Relaxed structures from a DFT study of F on O's site next to a vacancy of O in Ga2O3 (C2/m)

They can include metastable forms and reference structures, such as a clean host or a free molecule. Learned potentials proposed many of the starting structures, and made any amorphous part.

A periodic cell (FGa68O100, charge +3), relaxed in HSE06:
169
Lattice="-3.3664 -4.563 -11.2802 -1.3865 -12.168 5.6401 -10.8923 6.084 -5.6401" pbc="T T T"
Ga -13.561 -1.518 -15.252
Ga -13.567 1.534 -15.269
O -13.076 -4.58 -13.506
O -13.062 -1.522 -13.497
O -13.097 1.531 -13.503
Ga -10.171 -3.035 -12.935
Ga -10.175 0.009 -12.941
O -9.206 -4.574 -12.612
O -9.193 -1.512 -12.64
Ga -13.378 -3.069 -12.376
Ga -13.384 0.019 -12.368
Ga -13.46 -6.083 -12.326
O -5.4 -4.514 -11.743
O -11.535 -0.016 -11.653
O -11.547 -6.076 -11.631
O -11.531 -3.034 -11.644
O -13.617 -7.595 -10.922
O -7.387 -6.151 -10.88
O -13.608 -4.55 -10.942
O -7.448 -3.061 -10.925
Ga -5.477 -5.902 -10.465
Ga -11.665 -1.534 -10.27
Ga -11.714 -10.643 -10.225
Ga -11.74 -7.607 -10.235
Ga -11.733 -4.565 -10.233
Ga -5.583 -2.987 -10.231
Ga -11.722 1.514 -10.244
O -9.8 -7.618 -9.892
O -3.697 -6.092 -9.874
O -9.794 -4.552 -9.879
O -9.769 -1.531 -9.897
O -9.819 1.499 -9.898
Ga -8.866 -6.084 -9.806
Ga -8.797 -9.131 -9.585
Ga -8.772 -3.042 -9.602
Ga -8.792 0 -9.622
O -12.039 -12.158 -9.067
O -12.051 -9.122 -9.076
O -12.049 -6.081 -9.08
O -5.912 -4.596 -9.128
O -12.065 -3.033 -9.091
O -5.926 -1.506 -9.067
O -12.08 -0.034 -9.114
O -12.059 3.029 -9.063
F -8.294 -6.136 -7.969
O -8.323 -12.153 -7.851
O -8.313 -9.086 -7.813
O -8.323 -3.06 -7.82
O -8.347 0.014 -7.843
Ga -11.548 -0.035 -7.369
Ga -5.454 -13.67 -7.302
Ga -5.485 -10.614 -7.335
Ga -11.598 -9.126 -7.303
Ga -11.594 -6.086 -7.31
Ga -5.478 -4.605 -7.339
Ga -11.585 -3.055 -7.317
Ga -5.451 -1.539 -7.293
Ga -11.571 3.036 -7.302
O -4.428 -9.116 -7.107
O -4.439 -6.111 -7.078
O -10.562 -4.579 -7.052
O -4.482 -12.134 -7.043
O -10.581 -10.63 -7.008
O -10.58 -7.599 -7.038
O -4.492 -3.084 -7.028
O -10.578 -1.546 -7.025
O -10.622 1.502 -6.988
O -10.622 4.569 -6.985
Ga -8.674 -13.673 -6.698
Ga -8.672 -10.662 -6.682
Ga -2.571 -3.043 -6.696
Ga -8.668 -1.493 -6.692
Ga -8.687 1.524 -6.669
Ga -8.746 -7.706 -6.554
Ga -8.725 -4.452 -6.551
Ga -5.104 -7.627 -6.388
O -6.799 -13.677 -6.004
O -6.795 -10.604 -5.999
O -12.939 -9.132 -6.007
O -12.944 -6.086 -6.037
O -6.825 -4.619 -6.031
O -6.797 -1.53 -5.992
O -6.797 1.524 -5.987
O -6.846 -7.584 -5.912
O -8.836 -12.152 -5.277
O -2.776 -7.613 -5.331
O -8.882 -6.09 -5.338
O -2.709 -4.577 -5.29
O -2.716 -1.54 -5.289
O -8.852 0.009 -5.275
O -8.862 3.042 -5.264
O -8.876 -9.137 -5.222
O -8.846 -3.027 -5.232
Ga -6.955 -12.156 -4.594
Ga -13.117 -7.624 -4.619
Ga -6.936 -3.016 -4.576
Ga -6.95 0.012 -4.585
Ga -6.964 3.048 -4.576
Ga -7.015 -9.13 -4.501
Ga -6.999 -6.076 -4.539
O -5.026 -9.034 -4.397
O -5.013 -6.154 -4.351
O -5.064 -15.208 -4.287
O -5.052 -12.152 -4.293
O -11.2 -7.612 -4.289
O -11.176 -4.561 -4.301
O -5.035 -3.062 -4.263
O -11.195 -1.515 -4.286
O -5.035 -0.01 -4.248
O -11.219 1.533 -4.235
Ga -4.073 -13.681 -3.993
Ga -4.078 -10.621 -4.027
Ga -10.225 -6.091 -3.985
Ga -4.05 -4.586 -3.995
Ga -10.219 -3.033 -3.954
Ga -4.045 -1.533 -3.982
Ga -10.195 -0.005 -3.987
Ga -10.252 -9.141 -3.943
Ga -3.938 -7.606 -3.872
O -7.275 -10.648 -3.411
O -7.331 -7.588 -3.388
O -7.275 -4.556 -3.433
O -7.287 -1.512 -3.432
O -7.279 1.523 -3.421
O -3.62 -13.699 -2.219
O -3.634 -10.632 -2.249
O -9.764 -9.125 -2.185
O -9.755 -6.085 -2.216
O -3.62 -4.582 -2.194
O -9.731 -3.034 -2.197
O -3.589 -1.537 -2.19
O -3.598 1.55 -2.237
O -3.559 -7.625 -2.141
Ga -6.858 -1.514 -1.663
Ga -6.832 -10.658 -1.627
Ga -6.85 -7.605 -1.618
Ga -6.844 -4.555 -1.641
O -5.854 -12.184 -1.359
O -5.845 -9.122 -1.396
O -5.846 -6.079 -1.375
O -11.979 -4.54 -1.39
O -5.858 -3.032 -1.338
Ga -3.939 -12.173 -1.084
Ga -3.932 0.045 -1.131
Ga -3.942 -9.163 -1.024
Ga -10.077 -7.597 -1.034
Ga -3.96 -6.108 -1.035
Ga -10.075 -4.559 -1.049
Ga -3.953 -3.054 -1.049
O -2.032 -9.153 -0.373
O -2.027 -6.135 -0.443
O -8.193 -4.563 -0.36
O -8.196 -7.597 -0.344
O -2.005 -3.049 -0.257
O -4.1 -10.651 0.337
O -4.089 -7.599 0.368
O -10.25 -6.085 0.36
O -4.037 -4.521 0.422
Ga -2.114 -4.747 0.832
Ga -2.203 -10.661 1.017
Ga -2.211 -7.663 1.051
O -6.428 -9.116 1.351
O -6.414 -6.071 1.369
Ga -5.448 -10.641 1.628
Ga -5.442 -7.602 1.662
O -2.544 -12.177 2.163
O -2.547 -9.151 2.2
O -2.538 -6.066 2.155
Ga -2.035 -12.143 3.906

A periodic cell (FGa68O100, charge +1), relaxed in HSE06:
169
Lattice="-3.3664 -4.563 -11.2802 -1.3865 -12.168 5.6401 -10.8923 6.084 -5.6401" pbc="T T T"
Ga -13.558 1.521 -15.26
O -13.128 -4.564 -13.478
O -13.099 -1.521 -13.485
O -13.092 1.518 -13.483
Ga -10.202 -3.048 -12.924
Ga -10.201 0.006 -12.943
O -9.23 -1.522 -12.644
O -9.235 -4.57 -12.535
Ga -13.478 -3.027 -12.351
Ga -13.489 -6.092 -12.34
Ga -13.434 -0.001 -12.321
O -11.557 -6.033 -11.622
O -5.391 -4.564 -11.65
O -11.561 -3.094 -11.625
O -11.539 -0.027 -11.639
O -7.454 -6.081 -10.953
O -13.597 -7.579 -10.908
O -13.703 -4.564 -10.924
O -7.456 -3.056 -10.923
O -13.589 -1.548 -10.912
Ga -11.921 -4.559 -10.272
Ga -11.69 -10.623 -10.235
Ga -11.689 -7.581 -10.241
Ga -5.576 -6.085 -10.241
Ga -5.583 -3.049 -10.233
Ga -11.676 -1.546 -10.238
Ga -11.701 1.496 -10.226
O -9.769 -7.446 -9.898
O -3.657 -6.081 -9.906
O -9.767 -1.665 -9.896
O -9.791 1.451 -9.904
Ga -8.939 -5.775 -9.831
Ga -8.806 -9.008 -9.617
Ga -8.824 -3.273 -9.609
Ga -8.819 -0.103 -9.623
O -12.031 -12.143 -9.079
O -12.017 -9.087 -9.08
O -5.923 -7.596 -9.077
O -12.002 -6.035 -9.082
O -5.922 -4.574 -9.071
O -11.99 -3.092 -9.079
O -5.92 -1.535 -9.066
O -12.025 -0.038 -9.074
O -12.023 3.025 -9.075
O -8.363 -12.171 -7.851
F -8.347 -6.088 -7.893
O -8.375 -9.095 -7.829
O -8.362 -3.069 -7.812
O -8.351 -0.012 -7.849
Ga -5.473 -13.698 -7.302
Ga -5.478 -10.645 -7.305
Ga -11.585 -9.118 -7.301
Ga -5.464 -7.599 -7.308
Ga -11.588 -6.075 -7.292
Ga -5.439 -4.564 -7.304
Ga -11.574 -3.049 -7.287
Ga -5.451 -1.529 -7.297
Ga -11.591 -0.006 -7.292
Ga -11.582 3.039 -7.292
O -10.555 -4.574 -7.055
O -4.493 -12.17 -7.02
O -10.603 -10.639 -7.006
O -4.49 -9.122 -7.012
O -10.585 -7.588 -7.028
O -4.461 -6.089 -7.002
O -4.455 -3.047 -7.005
O -10.599 -1.528 -6.998
O -10.6 1.513 -7.004
O -10.586 4.558 -7.012
Ga -8.702 -13.702 -6.677
Ga -8.693 -10.667 -6.701
Ga -2.536 -3.043 -6.689
Ga -8.68 -1.509 -6.697
Ga -8.688 1.514 -6.682
Ga -8.729 -7.688 -6.573
Ga -8.706 -4.473 -6.553
O -6.807 -13.694 -6.005
O -6.818 -10.639 -6.003
O -12.924 -9.128 -6.005
O -6.831 -7.579 -6.025
O -12.929 -6.081 -6.012
O -6.809 -4.586 -6.019
O -6.797 -1.532 -5.995
O -6.798 1.518 -5.995
O -8.861 -12.188 -5.279
O -8.869 -6.082 -5.323
O -2.694 -4.574 -5.271
O -2.699 -1.523 -5.28
O -8.849 0.001 -5.272
O -8.84 3.047 -5.266
O -8.866 -9.146 -5.245
O -8.851 -3.026 -5.229
Ga -6.987 -12.188 -4.59
Ga -6.973 -9.14 -4.573
Ga -13.092 -7.619 -4.59
Ga -6.936 -6.084 -4.602
Ga -6.941 -3.021 -4.57
Ga -6.958 0.014 -4.594
Ga -6.955 3.055 -4.584
O -5.048 -15.215 -4.268
O -5.076 -12.187 -4.272
O -5.071 -9.105 -4.275
O -11.168 -7.631 -4.283
O -5.032 -6.083 -4.277
O -11.171 -4.57 -4.297
O -5.036 -3.04 -4.276
O -11.194 -1.517 -4.263
O -5.047 0.012 -4.26
O -11.189 1.526 -4.263
Ga -4.064 -13.694 -3.982
Ga -4.146 -10.65 -3.964
Ga -10.225 -9.18 -3.953
Ga -4.047 -7.604 -3.982
Ga -10.202 -6.1 -3.975
Ga -4.045 -4.56 -3.98
Ga -10.221 -3.038 -3.953
Ga -4.052 -1.51 -3.993
Ga -10.202 0.004 -3.983
Ga -10.197 3.046 -3.984
O -7.293 -10.659 -3.428
O -7.311 -7.596 -3.448
O -7.291 -4.564 -3.449
O -7.291 -1.502 -3.425
O -7.283 1.525 -3.419
O -3.588 -13.686 -2.21
O -3.607 -10.649 -2.215
O -9.733 -9.137 -2.194
O -3.59 -7.61 -2.208
O -9.731 -6.08 -2.207
O -3.599 -4.56 -2.204
O -9.733 -3.037 -2.191
O -3.601 -1.517 -2.221
O -3.614 1.522 -2.215
Ga -6.841 -7.607 -1.67
Ga -6.834 -4.566 -1.669
Ga -6.846 -1.515 -1.657
Ga -6.842 -10.655 -1.65
O -5.851 -12.175 -1.364
O -5.853 -9.129 -1.385
O -5.85 -6.088 -1.383
O -11.981 -4.556 -1.378
O -5.863 -3.037 -1.374
Ga -3.903 0.002 -1.059
Ga -3.936 -12.171 -1.047
Ga -3.938 -9.126 -1.048
Ga -10.063 -7.605 -1.04
Ga -3.938 -6.081 -1.046
Ga -10.072 -4.563 -1.033
Ga -3.936 -3.033 -1.048
O -2.038 -9.138 -0.374
O -8.177 -7.59 -0.366
O -2.049 -6.082 -0.363
O -8.172 -4.534 -0.363
O -2.037 -3.04 -0.365
O -4.097 -10.648 0.358
O -4.099 -7.601 0.356
O -10.224 -6.065 0.368
O -4.104 -4.538 0.361
Ga -2.208 -10.652 1.044
Ga -2.216 -7.6 1.047
Ga -2.214 -4.555 1.043
O -6.428 -9.094 1.36
O -6.409 -6.006 1.374
Ga -5.449 -10.623 1.649
Ga -5.451 -7.555 1.651
O -2.518 -12.176 2.201
O -2.539 -9.132 2.196
O -2.561 -6.078 2.2
Ga -2.065 -12.171 3.981

A periodic cell (FGa68O100, charge +3), relaxed in DD-r2SCAN (26.5% exact exchange):
169
Lattice="-3.3153 -4.5262 -11.2031 -1.3831 -12.0698 5.6015 -10.7797 6.0349 -5.6015" pbc="T T T"
Ga -13.405 1.523 -15.162
Ga -13.398 -1.506 -15.143
O -12.916 -4.547 -13.412
O -12.901 -1.51 -13.402
O -12.938 1.522 -13.409
Ga -10.061 0.009 -12.85
Ga -10.057 -3.011 -12.844
O -9.083 -1.5 -12.553
O -9.096 -4.539 -12.523
Ga -13.228 -3.047 -12.294
Ga -13.234 0.022 -12.286
Ga -13.309 -6.036 -12.239
O -5.327 -4.477 -11.651
O -11.401 -3.009 -11.557
O -11.404 -0.017 -11.566
O -11.415 -6.027 -11.543
O -13.463 -4.513 -10.868
O -7.362 -3.036 -10.85
O -13.472 -7.534 -10.849
O -7.301 -6.102 -10.798
Ga -5.409 -5.857 -10.382
Ga -11.588 -10.558 -10.153
Ga -11.613 -7.546 -10.162
Ga -11.609 -4.526 -10.16
Ga -5.513 -2.964 -10.159
Ga -11.539 -1.52 -10.2
Ga -11.597 1.502 -10.171
O -9.694 -7.557 -9.817
O -3.643 -6.043 -9.801
O -9.69 -4.512 -9.805
O -9.663 -1.518 -9.823
O -9.713 1.485 -9.824
Ga -8.767 -6.033 -9.731
Ga -8.687 0 -9.552
Ga -8.697 -9.059 -9.518
Ga -8.668 -3.016 -9.533
O -5.848 -4.56 -9.059
O -11.917 -12.061 -9.001
O -11.929 -9.048 -9.01
O -11.928 -6.032 -9.014
O -11.951 -3.004 -9.027
O -5.861 -1.494 -9.001
O -11.966 -0.036 -9.048
O -11.939 3.004 -8.997
F -8.207 -6.079 -7.904
O -8.223 -12.054 -7.793
O -8.213 -9.013 -7.762
O -8.222 -3.038 -7.765
O -8.246 0.013 -7.787
Ga -5.422 -10.524 -7.281
Ga -11.479 -9.051 -7.25
Ga -11.476 -6.038 -7.257
Ga -5.412 -4.572 -7.284
Ga -11.471 -3.031 -7.265
Ga -11.434 -0.037 -7.315
Ga -5.393 -13.558 -7.248
Ga -5.39 -1.527 -7.24
Ga -11.456 3.01 -7.247
O -4.369 -9.041 -7.055
O -4.424 -12.034 -6.995
O -10.467 -10.544 -6.96
O -10.463 -7.537 -6.99
O -4.379 -6.064 -7.026
O -10.45 -4.542 -7.005
O -4.432 -3.06 -6.979
O -10.464 -1.536 -6.979
O -10.508 1.488 -6.942
O -10.508 4.531 -6.937
Ga -8.578 -13.562 -6.648
Ga -8.577 -10.573 -6.632
Ga -2.531 -3.017 -6.646
Ga -8.573 -1.484 -6.642
Ga -8.592 1.511 -6.621
Ga -8.641 -7.639 -6.513
Ga -8.628 -4.422 -6.509
Ga -5.017 -7.567 -6.299
O -6.721 -13.565 -5.956
O -12.803 -9.058 -5.959
O -12.809 -6.037 -5.987
O -6.745 -4.584 -5.984
O -6.715 -10.516 -5.95
O -6.764 -7.522 -5.873
O -6.718 -1.519 -5.945
O -6.719 1.511 -5.94
O -2.753 -7.551 -5.3
O -8.789 -6.04 -5.301
O -2.676 -4.54 -5.255
O -2.684 -1.528 -5.252
O -8.745 -12.053 -5.241
O -8.785 -9.064 -5.191
O -8.755 -3.004 -5.2
O -8.76 0.007 -5.241
O -8.771 3.017 -5.231
Ga -6.882 -12.058 -4.559
Ga -12.986 -7.562 -4.583
Ga -6.877 0.01 -4.551
Ga -6.941 -9.057 -4.472
Ga -6.926 -6.028 -4.509
Ga -6.864 -2.994 -4.544
Ga -6.891 3.022 -4.543
O -4.967 -8.951 -4.365
O -5.01 -15.086 -4.251
O -4.997 -12.052 -4.257
O -11.088 -7.551 -4.254
O -4.954 -6.113 -4.318
O -11.064 -4.526 -4.266
O -11.082 -1.503 -4.251
O -4.981 -3.04 -4.227
O -4.982 -0.012 -4.212
O -11.102 1.52 -4.2
Ga -4.022 -13.57 -3.962
Ga -4.029 -10.533 -3.996
Ga -10.113 -6.043 -3.956
Ga -4 -4.552 -3.963
Ga -10.084 -0.006 -3.957
Ga -10.143 -9.068 -3.916
Ga -10.109 -3.009 -3.925
Ga -3.994 -1.523 -3.949
Ga -3.873 -7.544 -3.827
O -7.203 -10.561 -3.384
O -7.26 -7.528 -3.365
O -7.204 -4.522 -3.407
O -7.219 -1.502 -3.406
O -7.212 1.509 -3.394
O -3.572 -13.587 -2.201
O -3.589 -10.544 -2.23
O -9.659 -9.053 -2.17
O -9.649 -6.037 -2.199
O -3.574 -4.547 -2.176
O -9.625 -3.011 -2.181
O -3.543 -1.525 -2.169
O -3.553 1.538 -2.218
O -3.508 -7.563 -2.112
Ga -6.768 -10.572 -1.613
Ga -6.786 -7.543 -1.606
Ga -6.781 -4.518 -1.628
Ga -6.796 -1.503 -1.65
O -5.784 -9.048 -1.386
O -5.786 -6.03 -1.366
O -11.861 -4.503 -1.379
O -5.793 -12.086 -1.349
O -5.798 -3.008 -1.326
Ga -3.898 -12.074 -1.072
Ga -3.89 0.045 -1.116
Ga -3.901 -9.09 -1.008
Ga -9.978 -7.538 -1.025
Ga -3.919 -6.057 -1.016
Ga -9.975 -4.523 -1.039
Ga -3.91 -3.03 -1.037
O -2.009 -9.08 -0.361
O -2.003 -6.086 -0.428
O -8.111 -4.527 -0.351
O -8.115 -7.537 -0.337
O -1.984 -3.025 -0.247
O -4.064 -10.566 0.336
O -4.054 -7.538 0.371
O -10.155 -6.037 0.356
O -4.003 -4.487 0.419
Ga -2.095 -4.706 0.838
Ga -2.184 -10.576 1.016
Ga -2.192 -7.6 1.048
O -6.372 -9.044 1.349
O -6.36 -6.025 1.364
Ga -5.394 -10.557 1.622
Ga -5.39 -7.543 1.657
O -2.523 -6.017 2.146
O -2.533 -12.079 2.154
O -2.533 -9.077 2.19
Ga -2.028 -12.045 3.886

A periodic cell (FGa68O100, charge +1), relaxed in DD-r2SCAN (26.5% exact exchange):
169
Lattice="-3.3153 -4.5262 -11.2031 -1.3831 -12.0698 5.6015 -10.7797 6.0349 -5.6015" pbc="T T T"
Ga -13.398 1.509 -15.155
O -12.97 -4.526 -13.387
O -12.942 -1.509 -13.393
O -12.936 1.507 -13.391
Ga -10.086 0.007 -12.855
Ga -10.088 -3.022 -12.839
O -9.118 -1.508 -12.561
O -9.122 -4.532 -12.463
Ga -13.335 -6.041 -12.254
Ga -13.324 -3.003 -12.265
Ga -13.282 -0.001 -12.237
O -5.319 -4.527 -11.565
O -11.406 -0.026 -11.555
O -11.422 -5.983 -11.539
O -11.426 -3.07 -11.542
O -7.37 -6.032 -10.876
O -13.554 -4.526 -10.854
O -13.451 -7.517 -10.837
O -7.371 -3.03 -10.85
O -13.442 -1.535 -10.84
Ga -11.563 -10.537 -10.165
Ga -11.563 -7.52 -10.171
Ga -5.509 -6.036 -10.169
Ga -11.784 -4.521 -10.202
Ga -5.515 -3.023 -10.162
Ga -11.55 -1.531 -10.168
Ga -11.573 1.486 -10.156
O -9.66 -7.384 -9.825
O -3.608 -6.031 -9.835
Ga -8.836 -5.727 -9.757
O -9.66 -1.651 -9.826
O -9.682 1.44 -9.834
Ga -8.701 -8.934 -9.551
Ga -8.714 -0.102 -9.557
Ga -8.725 -3.248 -9.545
O -11.909 -12.044 -9.017
O -11.895 -9.014 -9.018
O -5.86 -7.534 -9.012
O -11.882 -5.987 -9.02
O -5.859 -4.537 -9.007
O -11.869 -3.065 -9.016
O -5.855 -1.521 -9.004
O -11.903 -0.036 -9.011
O -11.901 3.002 -9.011
O -8.261 -12.072 -7.797
O -8.273 -9.021 -7.777
F -8.25 -6.04 -7.839
O -8.262 -3.043 -7.763
O -8.251 -0.01 -7.796
Ga -5.413 -13.586 -7.252
Ga -5.416 -10.559 -7.255
Ga -11.467 -9.044 -7.252
Ga -5.401 -7.537 -7.257
Ga -5.376 -4.526 -7.253
Ga -11.473 -6.026 -7.243
Ga -11.457 -3.023 -7.238
Ga -5.39 -1.515 -7.247
Ga -11.473 -0.004 -7.242
Ga -11.466 3.016 -7.242
O -4.435 -12.071 -6.974
O -10.488 -10.552 -6.961
O -4.431 -9.048 -6.967
O -10.471 -7.525 -6.983
O -4.401 -6.039 -6.956
O -10.443 -4.537 -7.009
O -4.397 -3.02 -6.959
O -10.485 -1.514 -6.953
O -10.485 1.503 -6.958
O -10.472 4.523 -6.965
Ga -8.597 -10.58 -6.653
Ga -8.584 -1.497 -6.652
Ga -8.606 -13.59 -6.631
Ga -2.497 -3.017 -6.642
Ga -8.592 1.504 -6.637
Ga -8.632 -7.623 -6.533
Ga -8.61 -4.439 -6.514
O -6.73 -13.583 -5.96
O -6.739 -10.552 -5.958
O -12.788 -9.054 -5.959
O -6.753 -7.517 -5.982
O -12.794 -6.031 -5.965
O -6.732 -4.548 -5.977
O -6.719 -1.518 -5.952
O -6.72 1.507 -5.952
O -8.776 -6.031 -5.291
O -8.77 -12.087 -5.247
O -8.775 -9.071 -5.215
O -2.661 -4.536 -5.239
O -8.76 -3.001 -5.2
O -2.666 -1.51 -5.246
O -8.758 0.003 -5.24
O -8.75 3.024 -5.234
Ga -6.913 -12.088 -4.559
Ga -12.96 -7.555 -4.558
Ga -6.864 -6.034 -4.571
Ga -6.885 0.015 -4.564
Ga -6.882 3.031 -4.555
Ga -6.901 -9.065 -4.544
Ga -6.869 -2.996 -4.541
O -11.055 -7.568 -4.251
O -11.058 -4.533 -4.264
O -4.995 -15.092 -4.235
O -5.021 -12.088 -4.24
O -5.016 -9.03 -4.244
O -4.979 -6.032 -4.245
O -4.983 -3.014 -4.244
O -11.081 -1.504 -4.232
O -4.993 0.013 -4.229
O -11.077 1.515 -4.23
Ga -4.014 -13.582 -3.954
Ga -3.996 -7.541 -3.954
Ga -3.994 -4.522 -3.952
Ga -4.002 -1.497 -3.964
Ga -10.093 0.005 -3.956
Ga -10.088 3.023 -3.956
Ga -4.092 -10.562 -3.938
Ga -10.115 -9.105 -3.926
Ga -10.091 -6.05 -3.949
Ga -10.11 -3.012 -3.926
O -7.225 -10.571 -3.405
O -7.243 -7.533 -3.425
O -7.225 -4.527 -3.426
O -7.225 -1.49 -3.403
O -7.216 1.514 -3.398
O -3.54 -13.575 -2.195
O -3.56 -10.562 -2.201
O -9.629 -9.061 -2.18
O -3.542 -7.547 -2.194
O -9.626 -6.029 -2.193
O -3.553 -4.522 -2.189
O -9.626 -3.011 -2.177
O -3.555 -1.505 -2.205
O -3.566 1.511 -2.2
Ga -6.777 -7.545 -1.66
Ga -6.771 -4.529 -1.659
Ga -6.778 -10.567 -1.64
Ga -6.783 -1.503 -1.649
O -5.79 -12.075 -1.357
O -5.792 -9.054 -1.379
O -5.789 -6.038 -1.378
O -11.862 -4.517 -1.37
O -5.803 -3.011 -1.367
Ga -3.864 0.004 -1.052
Ga -3.894 -12.071 -1.038
Ga -3.896 -9.051 -1.04
Ga -9.964 -7.542 -1.033
Ga -3.896 -6.031 -1.038
Ga -9.972 -4.524 -1.026
Ga -3.896 -3.008 -1.039
O -2.014 -9.063 -0.366
O -8.096 -7.528 -0.36
O -2.025 -6.032 -0.356
O -8.09 -4.495 -0.357
O -2.016 -3.014 -0.357
O -4.06 -10.561 0.352
O -4.063 -7.539 0.351
O -10.13 -6.015 0.362
O -4.068 -4.502 0.354
Ga -2.189 -10.564 1.038
Ga -2.198 -7.538 1.04
Ga -2.196 -4.518 1.037
O -6.37 -9.019 1.353
O -6.352 -5.956 1.367
Ga -5.395 -10.536 1.638
Ga -5.396 -7.493 1.64
O -2.506 -12.076 2.188
O -2.526 -9.057 2.182
O -2.548 -6.028 2.186
Ga -2.057 -12.071 3.955

A periodic cell (FGa68O100, charge +3), relaxed in r2SCAN:
169
Lattice="-3.3555 -4.5596 -11.2827 -1.3864 -12.1589 5.6413 -10.8701 6.0794 -5.6413" pbc="T T T"
Ga -13.528 1.534 -15.267
Ga -13.521 -1.518 -15.249
O -13.025 -4.58 -13.506
O -13.009 -1.522 -13.497
O -13.046 1.532 -13.503
Ga -10.15 -3.034 -12.937
Ga -10.155 0.009 -12.944
O -9.182 -4.573 -12.612
O -9.168 -1.511 -12.644
Ga -13.345 -3.069 -12.38
Ga -13.351 0.02 -12.372
Ga -13.428 -6.08 -12.327
O -5.381 -4.509 -11.73
O -11.518 -6.072 -11.623
O -11.502 -3.033 -11.637
O -11.505 -0.016 -11.646
O -13.591 -7.59 -10.928
O -7.372 -6.145 -10.881
O -13.582 -4.546 -10.948
O -7.434 -3.058 -10.93
Ga -5.463 -5.904 -10.452
Ga -11.641 -1.532 -10.269
Ga -11.689 -10.636 -10.223
Ga -11.717 -7.602 -10.232
Ga -11.711 -4.56 -10.231
Ga -5.568 -2.988 -10.231
Ga -11.698 1.513 -10.242
O -9.783 -7.612 -9.882
O -3.682 -6.087 -9.868
O -9.778 -4.546 -9.869
O -9.75 -1.53 -9.891
O -9.799 1.496 -9.891
Ga -8.847 -6.077 -9.801
Ga -8.775 -9.125 -9.583
Ga -8.746 -3.039 -9.598
Ga -8.766 -0.001 -9.617
O -12.029 -12.149 -9.065
O -12.042 -9.115 -9.074
O -12.043 -6.076 -9.078
O -5.914 -4.595 -9.122
O -12.061 -3.028 -9.091
O -5.928 -1.507 -9.066
O -12.076 -0.035 -9.111
O -12.052 3.027 -9.062
F -8.268 -6.125 -7.96
O -8.287 -12.143 -7.848
O -8.276 -9.078 -7.815
O -8.286 -3.06 -7.819
O -8.31 0.012 -7.841
Ga -11.53 -0.036 -7.369
Ga -5.444 -13.659 -7.303
Ga -5.475 -10.604 -7.334
Ga -11.578 -9.119 -7.304
Ga -11.575 -6.082 -7.31
Ga -5.466 -4.604 -7.336
Ga -11.567 -3.053 -7.319
Ga -5.442 -1.539 -7.294
Ga -11.551 3.033 -7.303
O -4.412 -9.108 -7.119
O -4.423 -6.11 -7.088
O -10.54 -4.575 -7.057
O -4.467 -12.124 -7.046
O -10.556 -10.622 -7.012
O -10.555 -7.593 -7.043
O -4.476 -3.082 -7.03
O -10.554 -1.546 -7.029
O -10.597 1.5 -6.992
O -10.596 4.565 -6.988
Ga -8.653 -13.662 -6.696
Ga -8.652 -10.651 -6.68
Ga -2.56 -3.04 -6.694
Ga -8.648 -1.496 -6.689
Ga -8.666 1.522 -6.669
Ga -8.721 -7.695 -6.561
Ga -8.704 -4.456 -6.557
Ga -5.076 -7.624 -6.368
O -6.78 -13.666 -5.996
O -6.775 -10.595 -5.989
O -12.909 -9.125 -5.999
O -12.914 -6.082 -6.026
O -6.805 -4.616 -6.022
O -6.777 -1.529 -5.984
O -6.778 1.523 -5.979
O -6.827 -7.577 -5.911
O -8.82 -12.143 -5.28
O -2.775 -7.607 -5.338
O -8.866 -6.084 -5.34
O -2.704 -4.574 -5.295
O -2.712 -1.538 -5.292
O -8.835 0.007 -5.279
O -8.844 3.039 -5.27
O -8.86 -9.132 -5.229
O -8.83 -3.024 -5.239
Ga -6.941 -12.148 -4.591
Ga -13.092 -7.617 -4.615
Ga -6.923 -3.016 -4.575
Ga -6.935 0.01 -4.582
Ga -6.949 3.045 -4.573
Ga -7.002 -9.123 -4.5
Ga -6.986 -6.072 -4.536
O -5.014 -9.024 -4.393
O -5.054 -15.197 -4.278
O -5.041 -12.142 -4.285
O -11.18 -7.607 -4.281
O -5.002 -6.151 -4.345
O -11.156 -4.559 -4.294
O -5.025 -3.061 -4.255
O -11.173 -1.515 -4.279
O -5.025 -0.011 -4.239
O -11.192 1.531 -4.229
Ga -4.059 -13.67 -3.987
Ga -4.064 -10.612 -4.02
Ga -10.198 -6.088 -3.98
Ga -4.035 -4.584 -3.989
Ga -4.03 -1.533 -3.975
Ga -10.167 -0.007 -3.983
Ga -10.226 -9.135 -3.94
Ga -3.917 -7.599 -3.861
Ga -10.192 -3.032 -3.95
O -7.276 -10.641 -3.408
O -7.333 -7.583 -3.386
O -7.277 -4.553 -3.429
O -7.288 -1.513 -3.43
O -7.28 1.52 -3.418
O -3.593 -13.688 -2.216
O -3.609 -10.624 -2.245
O -9.726 -9.119 -2.185
O -9.717 -6.081 -2.214
O -3.594 -4.58 -2.191
O -9.693 -3.033 -2.195
O -3.564 -1.537 -2.185
O -3.572 1.548 -2.232
O -3.53 -7.619 -2.133
Ga -6.85 -1.514 -1.663
Ga -6.822 -10.65 -1.627
Ga -6.839 -7.599 -1.618
Ga -6.835 -4.551 -1.641
O -5.84 -12.176 -1.361
O -5.829 -9.115 -1.402
O -5.831 -6.074 -1.38
O -11.954 -4.536 -1.391
O -5.844 -3.03 -1.336
Ga -3.93 -12.163 -1.08
Ga -3.921 0.044 -1.124
Ga -3.932 -9.156 -1.019
Ga -10.055 -7.594 -1.033
Ga -3.949 -6.102 -1.028
Ga -10.054 -4.556 -1.047
Ga -3.941 -3.052 -1.046
O -2.025 -9.147 -0.363
O -2.019 -6.132 -0.428
O -8.173 -4.561 -0.35
O -8.176 -7.592 -0.336
O -1.999 -3.046 -0.249
O -4.095 -10.645 0.336
O -4.085 -7.595 0.368
O -10.232 -6.081 0.357
O -4.034 -4.518 0.42
Ga -2.11 -4.738 0.847
Ga -2.2 -10.654 1.024
Ga -2.207 -7.655 1.055
O -6.418 -9.11 1.36
O -6.406 -6.068 1.375
Ga -5.433 -10.634 1.637
Ga -5.428 -7.598 1.67
O -2.56 -12.168 2.17
O -2.56 -9.143 2.204
O -2.551 -6.061 2.162
Ga -2.038 -12.134 3.911
